Relaxed structures: amorphous SiO2/HfO2 with an oxide layer of 75% Ag and 25% Ba

Each slab has the added oxide between SiO2 below and HfO2 above. Learned potentials melted, quenched and relaxed it. DFT then relaxed only its middle, for up to 12 steps.

A slab (Ag6Ba2Hf24O101Si24), relaxed in r2SCAN:
157
Lattice="10.5 0 0 0 10.5 0 0 0 29" pbc="T T F"
O 5.676 0.878 5.212
O 5.989 3.707 5.344
O 4.788 8.552 5.428
O 7.83 5.786 5.62
O 5.156 6.067 5.975
Si 5.198 10.013 6.031
Si 5.959 2.256 6.094
Si 6.423 5.077 6.12
O -0.001 6.681 6.067
O 2.629 6.923 6.107
Si 4.192 7.309 6.334
O 2.158 2.069 6.489
O 1.403 4.589 6.484
Si 8.938 6.659 6.474
O 8.448 8.192 6.468
O 8.978 0.225 6.702
O 7.445 2.252 6.718
O 3.774 10.405 6.7
Si 1.363 6.176 6.807
O 10.113 2.678 7.01
O 6.44 9.789 7.052
O 4.737 2.256 7.194
Si 1.163 3.161 7.17
Si 3.377 1.341 7.284
Si 8.837 1.728 7.315
Si 8.029 9.513 7.26
O 6.666 4.734 7.714
O 4.245 7.67 7.932
O 8.926 6.031 7.985
O 1.363 6.406 8.435
O 6.693 7.176 8.555
O 1.645 3.34 8.726
Si 7.486 5.762 8.669
O 2.813 1.052 8.782
O 8.643 1.626 8.922
Ag 2.615 9.301 8.915
O 8.263 9.516 8.871
O 0.335 0.619 9.207
Si 5.213 7.354 9.172
Ag 3.518 4.451 9.371
Si 9.223 0.252 9.585
Si 1.532 1.766 9.598
O 5.021 5.882 9.808
Si 1.15 6.729 10.026
O 7.868 5.325 10.19
O 4.782 8.443 10.322
O 10.074 6.717 10.385
O 1.805 8.097 10.453
O 1.831 5.481 10.85
O 1.736 1.951 11.12
O 9.09 0.065 11.154
Si 8.825 6.229 11.223
O 7.888 7.514 11.599
Ag 1.442 10.201 11.644
Si 4.242 8.231 11.895
Ag 3.937 0.958 12.091
Ba 6.036 4.946 12.187
O 3.774 6.683 12.205
O 4.708 2.997 12.4
Si 2.388 5.806 12.359
O 9.023 5.394 12.569
O 3.358 9.356 12.594
O 5.63 8.303 12.72
Si 9.128 10.411 12.797
Si 7.192 8.184 12.897
O 2.704 4.451 13.14
O 1.304 6.729 13.075
O 10.341 9.408 13.197
O 7.759 9.629 13.231
O 9.065 1.334 13.488
Si 3.802 3.339 13.713
O 7.3 7.103 14.118
O 7.512 3.769 14.319
O 3.373 1.984 14.399
Hf 0.711 8.015 14.427
Hf 8.919 5.227 14.583
O 4.702 4.34 14.758
O 10.153 3.717 15.078
O 9.882 6.886 15.188
Hf 8.367 1.979 15.275
Ba 3.974 10.42 15.528
O 6.419 1.785 15.673
O 5.045 7.045 15.71
Si 6.649 7.079 15.687
O 2.232 7.268 15.716
O 1.102 1.7 15.82
O 2.267 4.186 15.826
O 1.03 9.543 15.85
Si 0.934 3.312 16.039
O 7.329 5.631 16.016
Hf 6.285 3.777 16.063
O 9.267 0.492 16.238
Hf 3.539 5.669 16.252
Si 0.358 0.406 16.492
O 7.354 8.195 16.581
O 8.155 3.318 16.936
O 5.034 4.655 17.452
Hf 1.531 7.904 17.55
O 0.529 3.621 17.576
O 2.747 9.329 17.892
O 2.473 5.995 17.994
O 10.145 8.369 17.99
O 0.588 0.5 18.078
Hf 8.299 7.565 18.27
O 9.036 5.755 18.381
Hf 9.221 3.809 18.735
O 2.685 2.118 18.888
O 6.441 6.809 18.853
Hf 2.172 3.998 19.088
Ag 5.169 8.411 19.133
O 8.847 1.772 19.155
Hf 9.51 10.446 19.409
Hf 2.373 0.215 19.46
Hf 5.777 5.104 19.477
O 8.007 9.142 19.595
O 7.378 4.034 19.832
Ag 6.824 1.404 20.001
O 0.447 4.002 19.984
O 4.002 4.33 19.968
O 4.027 9.841 20.034
O 0.723 9.634 20.078
O 2.31 0.275 21.624
O 5.81 0.278 21.625
O 9.303 0.28 21.625
O 2.311 5.525 21.623
O 5.809 5.528 21.623
O 9.302 5.529 21.624
O 2.315 2.999 21.816
O 5.815 3.001 21.821
O 9.314 3.003 21.821
O 2.316 8.249 21.817
O 5.816 8.252 21.822
O 9.313 8.254 21.821
Hf 0.565 4.115 22.108
Hf 4.065 4.116 22.108
Hf 7.563 4.119 22.111
Hf 0.565 9.365 22.108
Hf 4.066 9.366 22.109
Hf 7.563 9.369 22.113
Hf 2.315 1.53 23.208
Hf 5.815 1.531 23.211
Hf 9.314 1.533 23.21
Hf 2.315 6.779 23.206
Hf 5.815 6.779 23.21
Hf 9.314 6.782 23.209
O 0.561 0.236 23.578
O 4.065 0.236 23.581
O 7.56 0.239 23.585
O 0.567 2.677 23.634
O 4.063 2.678 23.635
O 7.566 2.681 23.636
O 0.561 5.486 23.576
O 4.064 5.485 23.579
O 7.56 5.489 23.583
O 0.567 7.927 23.634
O 4.064 7.927 23.635
O 7.566 7.93 23.637

A slab (Ag6Ba2Hf24O101Si24), relaxed in r2SCAN:
157
Lattice="10.5 0 0 0 10.5 0 0 0 29" pbc="T T F"
O 1.223 1.496 5.426
O 0.797 4.043 5.419
O 8.543 4.627 5.395
O 10.306 6.548 5.417
O 3.434 2.932 5.711
O 5.775 4.204 5.656
O 0.224 9.252 5.755
Si 10.056 5 5.9
Si 1.808 2.898 6.035
Si 1.114 0.074 6.208
Si 7.151 4.893 6.219
O 2.092 7.518 6.247
O 6.842 6.506 6.251
Si 0.482 7.724 6.299
O 2.669 10.062 6.261
Si 4.738 3.371 6.613
O 4.549 8.046 6.557
Si 3.081 8.616 6.895
Si 5.918 7.465 7.188
O 5.706 2.26 7.384
O 10.038 4.964 7.531
O 0.391 0.531 7.576
O 1.788 3.089 7.673
O 7.397 4.171 7.666
O 6.677 8.809 7.67
O 8.363 1.619 7.761
O 4.088 4.281 7.81
O 0.072 7.45 7.875
Si 7.131 2.637 8.15
Si 9.507 0.617 8.383
Si 2.647 4.184 8.545
O 1.87 5.605 8.535
O 5.611 6.534 8.481
O 2.691 8.867 8.46
O 8.942 9.605 8.488
Si 0.286 5.98 8.555
Si 7.537 9.067 9.016
O 7.095 2.767 9.778
O 7.568 7.634 9.795
O 9.799 1.033 9.917
O 2.978 3.666 10.033
Si 6.229 6.71 9.978
Si 2.455 9.379 9.965
O 6.848 10.166 9.995
O 3.207 0.317 10.14
O 10.257 5.876 10.06
O 0.874 9.457 10.372
O 6.594 5.248 10.521
Si 7.317 3.887 10.927
Si 10.192 10.4 11.025
O 5.255 7.332 11.076
O 3.135 8.373 11.057
O 0.739 3.662 11.302
O 8.821 4.153 11.37
Si 10.23 4.934 11.408
O 8.877 9.49 11.444
Si 2.34 3.525 11.523
Si 3.675 0.883 11.591
O 5.114 1.597 11.601
Si 7.331 10.027 11.561
Ag 1.633 7.086 11.977
O 2.636 2.012 12.089
Si 4.599 8.555 12.076
O 0.191 0.677 12.31
O 7.51 0.965 12.324
O 6.168 9.222 12.323
O 6.655 3.436 12.362
O 2.842 4.602 12.573
O 3.846 10.099 12.572
Si 6.234 1.905 12.723
Ag 5.003 5.194 12.741
O 0.053 5.802 12.71
O 4.216 7.712 13.415
Ag 9.846 2.12 13.64
Ag 1.412 10.315 13.724
O 5.929 1.754 14.3
Ba 1.681 5.171 14.767
Ag 4.162 0.567 14.973
O 4.764 5.697 15.007
Si 4.437 7.265 14.977
Ag 7.771 0.686 15.155
O 2.182 10.325 15.645
O 9.866 2.937 15.677
O 2.964 7.504 15.703
O 5.51 8.243 15.709
O 9.588 10.382 16.033
O 2.186 2.711 16.115
Hf 0.647 1.239 16.16
Ba 5.889 3.711 16.367
Hf 2.289 8.72 17.141
O 7.904 5.135 17.311
O 0.453 7.788 17.317
Hf 9.412 3.855 17.512
O 0.74 4.986 17.478
O 7.82 7.806 17.538
Hf 6.018 8.813 17.53
O 7.436 10.285 17.522
O 3.894 4.663 17.605
O 4.093 9.72 17.625
Hf 9.375 9.089 17.733
O 0.892 10.266 17.674
Hf 2.252 3.593 17.907
O 0.37 2.345 18.029
O 8.195 2.49 18.183
O 5.566 1.825 18.515
O 5.651 7.246 18.688
O 2.602 7.282 18.673
Hf 7.696 6.238 18.983
Hf 0.656 6.392 19.015
Hf 4.162 0.575 19.146
Hf 7.346 1.02 19.078
O 2.663 1.995 19.069
Hf 4.187 5.919 19.142
Hf 0.876 0.863 19.288
O 9.461 7.471 19.338
O 9.406 10.376 19.437
O 9.447 4.882 19.462
O 5.979 4.952 19.625
O 5.885 9.974 19.625
O 2.298 4.87 19.651
O 2.373 10.032 19.697
O 4.146 0.781 21.25
O 7.652 0.782 21.25
O 0.64 0.785 21.255
O 0.65 6.037 21.264
O 4.156 6.036 21.255
O 7.65 6.035 21.259
O 4.15 3.508 21.44
O 7.65 3.507 21.449
O 4.146 8.756 21.449
O 0.647 3.511 21.453
O 0.645 8.757 21.456
O 7.65 8.754 21.451
Hf 2.401 4.627 21.739
Hf 5.9 4.625 21.737
Hf 9.398 4.626 21.745
Hf 2.396 9.874 21.738
Hf 5.899 9.87 21.732
Hf 9.396 9.874 21.739
Hf 0.646 2.038 22.839
Hf 4.148 2.039 22.831
Hf 7.647 2.034 22.836
Hf 0.647 7.29 22.849
Hf 4.149 7.287 22.842
Hf 7.648 7.287 22.845
O 2.396 0.747 23.206
O 5.899 0.743 23.201
O 9.394 0.743 23.212
O 2.406 5.995 23.214
O 5.899 5.992 23.215
O 9.397 5.994 23.221
O 2.401 3.187 23.261
O 5.895 3.184 23.262
O 9.396 3.186 23.269
O 2.397 8.438 23.269
O 5.897 8.436 23.265
O 9.396 8.438 23.273

A slab (Ag6Ba2Hf24O101Si24), relaxed in r2SCAN:
157
Lattice="10.5 0 0 0 10.5 0 0 0 29" pbc="T T F"
O 5.078 5.465 5.523
O 4.267 8.167 5.47
O 4.216 2.88 5.598
O 3.462 0.288 5.713
O 9.48 2.924 5.91
O 1.594 2.156 5.992
O 6.843 3.628 5.962
Si 5.203 6.975 6.149
O 1.657 8.867 6.109
Si 5.261 3.991 6.223
Si 3.259 9.254 6.22
O 10.28 0.239 6.345
Si 3.172 1.799 6.269
O 6.788 7.422 6.251
O 8.656 5.58 6.432
Si 0.085 1.847 6.541
Si 8.335 3.964 6.537
O 9.494 8.159 6.481
Si 0.212 9.227 6.832
Si 8.275 7.118 6.913
O 4.516 6.729 7.589
O 4.916 3.97 7.835
O 3.715 9.208 7.79
O 3.427 1.845 7.88
O 0.013 2.103 8.143
O 8.313 3.641 8.117
O 8.092 7.309 8.533
O 0.502 9.185 8.45
Si 3.869 7.798 8.588
Si 4.4 2.756 8.809
Si 9.313 2.744 9.011
O 2.362 7.375 9.016
O 5.733 1.923 9.204
Si 1.067 8.15 9.575
O 8.349 1.649 9.724
Ag 6.296 4.962 9.711
O 10.378 7.059 9.806
O 4.773 7.942 9.899
O 3.586 3.403 10.011
Si 8.784 7.242 10.014
O 10.005 3.732 10.121
Si 6.865 1.935 10.386
O 8.603 8.594 10.909
O 1.554 8.972 10.882
O 8.091 6.085 10.959
O 6.76 3.323 11.138
O 6.405 0.646 11.276
Si 0.423 3.982 11.433
O 1.388 5.306 11.38
O 1.493 2.729 11.507
Si 3.104 2.9 11.48
Si 4.644 7.852 11.52
O 3.79 1.449 11.759
O 3.394 6.888 11.906
O 5.913 7.012 11.999
O 4.674 9.381 12.081
Si 5.082 0.474 12.195
Si 7.277 6.269 12.436
O 3.49 4.173 12.45
Si 2.591 5.585 12.457
Si 8.965 8.537 12.502
Si 1.319 9.114 12.493
O 0.735 0.123 12.781
O 10.074 4.158 12.808
O 0.015 8.14 12.763
O 8.669 9.978 13.168
O 8.094 7.423 13.258
Ag 6.119 3.087 13.43
O 7.047 5.058 13.406
O 9.523 1.854 13.55
O 2.456 8.923 13.563
Si 9.951 0.341 13.744
O 5.372 0.972 13.687
O 2.069 5.802 13.964
Si 10.227 3.211 14.145
O 1.295 3.153 14.565
Ba 2.785 0.879 14.889
Ag 4.229 8.105 14.957
Ag 1.411 7.616 15.273
O 10.157 10.408 15.268
Ba 7.098 0.187 15.404
O 9.361 3.444 15.469
Ag 7.634 5.177 15.455
Hf 2.393 4.636 15.667
O 3.786 3.221 15.812
O 3.938 6.154 15.902
O 4.803 9.977 16.033
Ag 9.826 6.694 16.94
O 0.758 4.592 16.998
O 1.02 8.727 17.082
O 0.564 1.513 17.329
O 8.538 8.804 17.257
O 8.527 1.318 17.418
Hf 10.106 10.163 17.362
Hf 9.76 3.15 17.484
O 8.426 4.803 17.451
O 3.131 1.251 17.576
O 3.054 4.793 17.699
Hf 4.255 3.036 17.761
Hf 4.407 6.41 17.827
O 3.627 8.322 17.844
Hf 4.472 10.213 17.946
O 5.716 1.651 17.959
O 5.524 4.539 18.296
O 6.295 6.953 18.316
O 6.199 9.869 18.874
Hf 7.309 5.068 19.029
O 0.744 6.707 18.981
Hf 1.894 8.373 18.987
Hf 7.601 8.381 18.973
Hf 7.366 1.218 19.052
Hf 1.724 1.413 19.078
Hf 1.615 4.953 19.098
O 0.702 10.116 19.122
O 0.511 3.21 19.217
O 8.192 3.125 19.422
O 3.174 3.014 19.525
O 3.237 6.516 19.557
O 8.483 6.641 19.604
O 3.181 10.175 19.588
O 8.602 10.161 19.562
O 2.012 1.374 21.19
O 7.262 1.371 21.19
O 2.012 4.872 21.192
O 7.26 4.874 21.192
O 2.012 8.373 21.189
O 7.263 8.369 21.189
O 4.54 1.374 21.391
O 9.792 1.37 21.39
O 4.54 4.876 21.39
O 9.79 4.868 21.391
O 4.541 8.374 21.388
O 9.791 8.371 21.387
Hf 3.43 3.124 21.674
Hf 8.679 3.119 21.676
Hf 3.429 6.625 21.675
Hf 8.68 6.62 21.674
Hf 3.429 10.123 21.675
Hf 8.68 10.122 21.674
Hf 0.768 1.369 22.777
Hf 6.015 1.372 22.777
Hf 0.766 4.868 22.777
Hf 6.015 4.873 22.778
Hf 0.765 8.369 22.776
Hf 6.017 8.372 22.776
O 2.063 3.121 23.148
O 7.31 3.121 23.146
O 2.064 6.623 23.148
O 7.314 6.624 23.149
O 2.063 10.121 23.148
O 7.312 10.124 23.146
O 4.87 3.126 23.203
O 10.122 3.119 23.202
O 4.872 6.626 23.201
O 10.123 6.62 23.199
O 4.872 10.122 23.201
O 10.122 10.12 23.201

A slab (Ag6Ba2Hf24O101Si24), relaxed in r2SCAN:
157
Lattice="10.5 0 0 0 10.5 0 0 0 29" pbc="T T F"
O 6.141 0.869 5.308
O 4.824 8.987 5.429
O 6.362 3.542 5.535
O 5.346 5.989 5.487
O 8.602 1.873 5.595
O 3.577 0.885 5.929
Si 7.016 2.098 5.935
Si 4.957 0.007 6.037
O 0.947 1.643 6.069
O 10.083 3.88 6.058
O 9.335 6.486 6.119
Si 5.143 7.518 6.096
O 1.465 5.712 6.163
Si 9.977 2.309 6.404
Si 5.979 4.816 6.465
Si 10.425 5.354 6.615
O 6.708 7.78 6.577
Si 2.174 0.802 6.749
O 1.809 9.721 6.721
Si 7.979 6.825 6.995
O 3.753 7.246 6.96
O 7.331 5.355 7.184
Si 2.366 6.455 7.314
O 6.782 2.084 7.548
O 5.356 10.391 7.634
O 5.014 4.557 7.745
O 1.222 7.476 7.859
O 9.706 1.882 7.951
Si 1.21 9.049 8.069
O 10.347 5.186 8.23
O 2.41 1.189 8.345
O 8.545 7.534 8.315
O 10.334 9.829 8.344
Si 6.513 0.741 8.405
O 2.702 5.34 8.441
O 7.905 10.429 8.424
Si 9.359 0.531 8.785
Si 4.13 4.897 9.062
O 2.068 9.362 9.414
Si 3.027 0.146 9.57
Si 9.635 5.063 9.709
O 6.163 1.364 9.827
O 4.046 3.456 9.797
Si 8.1 7.576 9.896
O 4.44 9.832 9.877
O 9.088 3.572 10.055
O 4.649 6.002 10.12
O 6.621 8.242 10.078
O 8.3 5.954 10.161
O 9.47 0.957 10.332
O 0.309 5.501 10.709
O 2.956 1.166 10.803
Si 5.471 9.09 10.896
O 9.043 8.32 10.977
Si 9.158 2.34 11.105
Si 3.637 2.609 11.103
Si 6.272 1.368 11.436
O 2.52 6.518 11.643
Si 4.131 6.486 11.62
O 7.683 2.122 11.839
O 2.459 3.462 11.764
O 4.681 8.018 11.801
O 6.152 10.282 11.824
O 5.024 2.289 11.948
Si 1.037 6.049 12.035
O 10.303 2.704 12.164
Si 9.478 8.298 12.585
O 0.319 7.329 12.672
Si 1.208 3.28 12.791
O 4.698 5.525 12.752
O 0.94 4.86 13.154
Ba 7.106 5.075 13.229
O 9.958 9.666 13.193
O 8.392 7.535 13.533
O 1.702 2.291 13.902
Ag 9.551 0.871 14.327
Ag 3.676 5.005 14.572
O 6.873 3.413 15.069
O 6.084 7.091 15.082
O 9.97 2.669 15.402
Ba 0.979 8.551 15.36
Hf 7.872 7.565 15.581
O 8.677 5.642 15.845
O 1.862 0.312 15.871
Hf 1.475 2.293 15.886
O 2.565 3.978 16.011
Ag 4.943 2.982 16.09
Ag 4.499 7.828 16.108
O 8.662 9.393 16.155
Hf 8.359 3.449 16.289
O 3.098 8.668 17.344
O 7.798 1.75 17.364
O 3.372 1.73 17.455
Ag 5.437 5.602 17.478
O 0.283 6.97 17.506
Ag 2.438 5.545 17.575
O 7.55 7.215 17.597
Hf 9.164 0.17 17.688
O 0.482 1.535 17.652
Hf 2.196 0.086 17.945
O 10.248 4.119 17.913
Hf 9.192 5.83 17.926
O 0.389 9.559 17.872
O 7.751 4.301 18.113
O 5.366 3.74 18.623
O 5.45 9.227 18.897
O 8.522 9.552 19.104
Hf 7.13 2.624 19.159
Hf 3.798 2.698 19.201
Hf 0.5 2.817 19.241
O 2.199 3.888 19.24
Hf 0.576 8.033 19.231
Hf 3.843 8.064 19.233
Hf 7.052 8.204 19.277
O 9.084 1.765 19.635
O 2.133 6.758 19.604
O 2.24 9.299 19.598
O 2.057 1.367 19.695
O 5.565 1.498 19.729
O 5.496 6.773 19.695
O 9.213 6.807 19.695
O 0.331 2.67 21.341
O 3.824 2.672 21.339
O 7.332 2.67 21.338
O 0.329 7.919 21.336
O 3.824 7.922 21.336
O 7.332 7.92 21.333
O 0.333 0.143 21.53
O 3.832 0.147 21.53
O 7.333 0.145 21.531
O 0.335 5.392 21.532
O 3.832 5.396 21.53
O 7.334 5.394 21.525
Hf 2.082 1.264 21.823
Hf 5.583 1.262 21.822
Hf 9.084 1.261 21.823
Hf 2.082 6.513 21.822
Hf 5.584 6.511 21.817
Hf 9.085 6.511 21.818
Hf 0.333 3.926 22.925
Hf 3.832 3.929 22.922
Hf 7.334 3.928 22.918
Hf 0.332 9.175 22.92
Hf 3.832 9.178 22.92
Hf 7.333 9.174 22.919
O 2.082 2.636 23.295
O 5.582 2.637 23.29
O 9.083 2.634 23.293
O 5.586 5.077 23.345
O 9.082 5.077 23.347
O 2.08 7.886 23.291
O 5.583 7.885 23.285
O 9.082 7.883 23.288
O 2.084 10.328 23.349
O 5.582 10.326 23.348
O 2.085 5.079 23.352
O 9.084 10.324 23.35

A slab (Ag6Ba2Hf24O101Si24), relaxed in r2SCAN:
157
Lattice="10.5 0 0 0 10.5 0 0 0 29" pbc="T T F"
O 1.266 4.502 5.37
O 9.204 5.132 5.548
O 0.423 7.21 5.479
O 2.024 1.841 5.696
O 6.231 4.824 5.735
O 7.524 7.031 5.804
O 1.295 9.807 5.764
Si 0.225 5.643 5.935
O 9.134 9.117 5.919
O 6.347 9.361 5.885
O 3.734 3.728 6.08
Si 7.704 5.474 6.142
Si 2.143 3.384 6.199
Si 0.193 8.676 6.204
O 3.873 10.435 6.288
Si 2.305 0.413 6.429
Si 7.675 8.526 6.366
Si 4.957 4.532 6.764
Si 5.14 9.681 6.961
O 4.251 5.845 7.402
O 0.579 5.734 7.529
O 1.551 3.405 7.741
O 7.866 5.01 7.69
O 4.654 8.32 7.7
O 0.396 8.59 7.795
O 2.048 0.667 8.013
O 5.615 3.677 7.981
O 7.579 8.41 7.991
O 5.914 10.472 8.162
O 7.849 2.363 8.43
Si 7.139 3.821 8.51
Si 4.088 7.032 8.49
Si 1.022 4.642 8.653
O 2.556 7.418 8.84
Si 7.001 9.549 8.986
Si 1.189 8.236 9.144
O 8.159 0.036 9.522
Si 2.094 0.433 9.596
O 10.27 4.704 9.712
O 2.302 4.888 9.668
Si 8.022 1.603 9.849
O 4.947 6.493 9.772
O 1.118 9.665 9.911
O 7.381 4.457 9.963
O 0.302 7.279 10.079
O 3.475 10.466 10.297
O 1.568 1.744 10.367
O 6.457 8.928 10.384
O 9.401 1.931 10.602
Si 10.215 5.936 10.849
O 6.822 2.164 10.861
Si 2.362 4.928 11.299
Si 5.054 6.048 11.344
Si 7.068 3.747 11.366
O 9.025 6.392 11.74
O 5.8 4.656 11.837
O 3.52 5.899 11.84
Si 1.867 2.147 11.919
O 2.747 3.494 11.93
O 0.955 5.462 11.88
Si 3.364 10.076 11.928
Si 6.074 8.812 11.968
Si 9.363 2.265 12.193
O 5.607 7.279 12.191
Ba 9.926 9.074 12.191
O 8.375 3.602 12.345
O 2.466 8.822 12.26
O 4.934 9.903 12.347
O 2.716 0.959 12.602
O 0.432 2.596 12.576
O 7.301 9.008 13.007
O 8.881 1.063 13.071
Ag 3.158 7.407 13.911
O 0.081 10.178 14.381
Ba 10.201 4.717 14.467
Si 7.089 8.946 14.694
Ag 5.914 1.409 14.811
O 5.601 8.442 14.978
Ag 0.854 8.486 15.076
Hf 9.317 0.924 15.196
O 8.146 2.655 15.191
O 7.504 10.415 15.209
O 8.275 8.011 15.306
O 7.992 5.394 15.52
O 1.281 6.538 15.478
O 0.293 2.31 15.747
Ag 4.311 5.495 15.989
O 5.244 3.188 16.207
Hf 7.189 3.834 16.365
Ag 4.027 8.4 16.351
Hf 8.233 6.904 16.913
O 9.798 0.426 17.255
O 5.737 0.538 17.282
O 2.585 3.047 17.285
O 9.842 5.581 17.295
O 6.359 5.885 17.325
O 2.721 0.537 17.465
Hf 1.004 1.757 17.464
O 2.732 5.627 17.511
Hf 1.096 6.745 17.463
Hf 4.286 1.946 17.587
O 2.206 8.387 17.722
O 9.869 8.049 17.926
O 8.251 3.419 18.026
O 7.221 8.315 18.233
Hf 9.597 9.78 18.85
Hf 6.147 9.966 18.835
O 0.617 3.147 18.889
O 4.687 8.46 18.932
Hf 2.69 4.327 18.958
Hf 9.608 4.527 19.009
Hf 5.949 6.757 19.029
Hf 2.85 9.7 19.004
O 4.321 3.111 19.15
Ag 6.503 3.174 19.261
O 0.908 0.106 19.394
O 0.915 5.709 19.435
O 7.919 0.268 19.484
O 4.401 0.48 19.507
O 7.908 5.857 19.503
O 4.35 5.726 19.56
O 2.638 4.42 21.135
O 6.142 4.411 21.138
O 9.638 4.415 21.135
O 2.633 9.666 21.134
O 6.14 9.662 21.14
O 9.63 9.665 21.138
O 2.639 1.69 21.336
O 6.139 1.687 21.343
O 9.636 1.69 21.338
O 2.636 6.942 21.32
O 6.136 6.936 21.328
O 9.634 6.939 21.324
Hf 0.885 0.576 21.624
Hf 4.386 0.576 21.63
Hf 7.887 0.573 21.631
Hf 0.885 5.825 21.613
Hf 4.384 5.823 21.618
Hf 7.886 5.821 21.618
Hf 2.639 3.161 22.72
Hf 6.14 3.158 22.725
Hf 9.64 3.161 22.723
Hf 2.635 8.406 22.714
Hf 6.137 8.403 22.718
Hf 9.635 8.404 22.717
O 4.386 4.449 23.09
O 7.89 4.448 23.093
O 0.887 4.45 23.086
O 0.886 7.254 23.14
O 4.383 7.254 23.144
O 7.885 7.252 23.145
O 0.881 9.695 23.089
O 4.381 9.694 23.092
O 7.884 9.692 23.098
O 0.89 2.01 23.151
O 4.388 2.01 23.157
O 7.89 2.007 23.159

A slab (Ag6Ba2Hf24O101Si24), relaxed in r2SCAN:
157
Lattice="10.5 0 0 0 10.5 0 0 0 29" pbc="T T F"
O 4.432 2.27 5.375
O 1.666 3.479 5.492
O 6.175 0.134 5.661
O 9.395 3.806 5.72
O 7.003 2.709 5.793
O 8.606 9.774 6.044
Si 5.783 1.675 6.103
Si 3.135 2.977 6.108
O 7.207 5.324 6.335
O 6.801 7.912 6.317
Si 0.353 3.848 6.444
Si 7.929 3.869 6.446
O 0.163 8.031 6.367
Si 7.053 9.508 6.487
O 0.58 0.2 6.601
O 3.737 4.37 6.673
O 2.503 6.864 6.82
Si 10.016 9.482 6.784
O 2.725 1.775 7.114
O 0.433 5.36 7.06
Si 6.63 6.561 7.222
Si 0.928 6.899 7.273
Si 3.577 5.791 7.419
O 5.041 6.431 7.511
Si 1.262 1.297 7.604
O 0.365 2.667 7.59
O 5.627 1.62 7.737
O 8.175 3.65 8.033
O 6.676 9.743 8.06
O 9.646 9.429 8.352
O 7.392 6.573 8.667
Si 6.426 0.661 8.795
O 0.65 7.372 8.829
O 2.892 5.455 8.851
O 1.536 0.612 9.032
O 7.923 1.244 9.057
Si 8.207 2.812 9.399
Si 10.124 8.457 9.555
O 9.603 3.269 10.036
O 5.726 0.476 10.234
O 1.883 3.39 10.165
Si 7.418 7.07 10.176
O 6.937 3.195 10.331
Si 3.02 4.59 10.253
O 8.88 7.784 10.333
O 4.637 4.32 10.417
Si 1.283 0.3 10.595
O 6.193 7.994 10.641
O 0.548 9.317 10.607
Ag 2.475 7.65 10.748
Si 0.419 3.038 10.932
O 7.154 5.663 10.92
Si 6.149 4.382 11.042
O 0.344 1.431 11.226
O 2.614 0.277 11.508
O 2.611 5.364 11.621
Si 6.04 0.597 11.864
Si 5.53 8.128 12.154
O 7.431 1.18 12.324
O 0.299 3.872 12.276
O 4.002 7.731 12.282
O 4.766 1.464 12.466
O 5.865 9.636 12.575
O 6.125 4.365 12.682
Si 3.231 1.096 12.841
O 10.307 7.382 12.79
O 2.498 2.53 13.14
O 6.439 7.152 13.141
Hf 1.977 4.443 13.28
Ag 1.71 8.613 13.255
O 8.449 5.436 13.491
Si 6.817 5.624 13.527
Ag 9.251 9.281 13.711
Si 9.798 6.344 13.874
O 2.968 0.173 14.115
Ba 7.804 2.432 14.407
O 0.483 5.301 14.44
O 3.311 4.828 14.778
Ag 3.638 7.088 14.768
O 6.274 5.354 15.009
Ag 1.219 2.231 15.33
O 9.454 6.954 15.352
O 1.434 8.963 15.509
O 4.501 8.851 15.819
O 8.937 9.504 15.863
O 9.785 3.236 16.001
Hf 4.792 4.461 16.109
Hf 3.019 10 16.125
O 6.065 2.95 16.309
Ba 6.814 7.861 16.376
Hf 10.078 5.268 16.483
O 2.961 1.591 16.598
Hf 10.451 8.813 16.792
O 0.495 0.534 17.293
O 4.958 5.977 17.321
O 8.404 5.711 17.391
O 0.674 6.738 17.432
O 8.227 1.103 17.59
Hf 9.935 2.248 17.848
O 3.742 3.716 18.001
Si 3.489 2.068 18.074
O 0.58 4.131 18.093
O 2.464 9.416 18.067
O 4.881 1.288 18.203
Hf 6.649 2.301 18.2
O 6.95 9.021 18.612
O 8.511 3.36 18.727
O 10.044 9.175 18.826
Hf 1.09 5.719 19.136
O 6.2 3.987 19.205
Hf 4.742 5.365 19.201
Ag 4.784 9.488 19.151
Hf 8.213 10.251 19.241
Hf 1.183 10.426 19.185
O 2.528 1.569 19.328
Hf 7.994 5.208 19.273
O 10.064 1.245 19.695
O 2.951 6.284 19.683
O 6.396 6.44 19.719
O 6.804 1.147 19.815
O 9.813 6.237 19.779
O 1.201 5.193 21.369
O 4.7 5.196 21.367
O 8.21 5.194 21.369
O 1.202 10.443 21.368
O 4.703 10.447 21.368
O 8.21 10.443 21.369
O 1.202 2.471 21.565
O 4.698 2.474 21.561
O 8.199 2.471 21.566
O 1.198 7.721 21.568
O 4.698 7.723 21.565
O 8.195 7.72 21.567
Hf 2.949 1.36 21.852
Hf 6.448 1.361 21.853
Hf 9.95 1.358 21.852
Hf 2.947 6.611 21.854
Hf 6.446 6.61 21.855
Hf 9.947 6.608 21.855
Hf 1.201 3.945 22.953
Hf 4.699 3.946 22.952
Hf 8.202 3.945 22.953
Hf 1.199 9.195 22.954
Hf 4.699 9.196 22.953
Hf 8.199 9.194 22.954
O 2.949 5.241 23.326
O 6.45 5.239 23.324
O 9.951 5.239 23.328
O 2.948 10.49 23.325
O 6.451 10.49 23.323
O 9.951 10.488 23.326
O 2.951 2.799 23.378
O 6.447 2.8 23.378
O 9.951 2.799 23.376
O 6.445 8.049 23.381
O 9.946 8.048 23.378
O 2.949 8.05 23.379
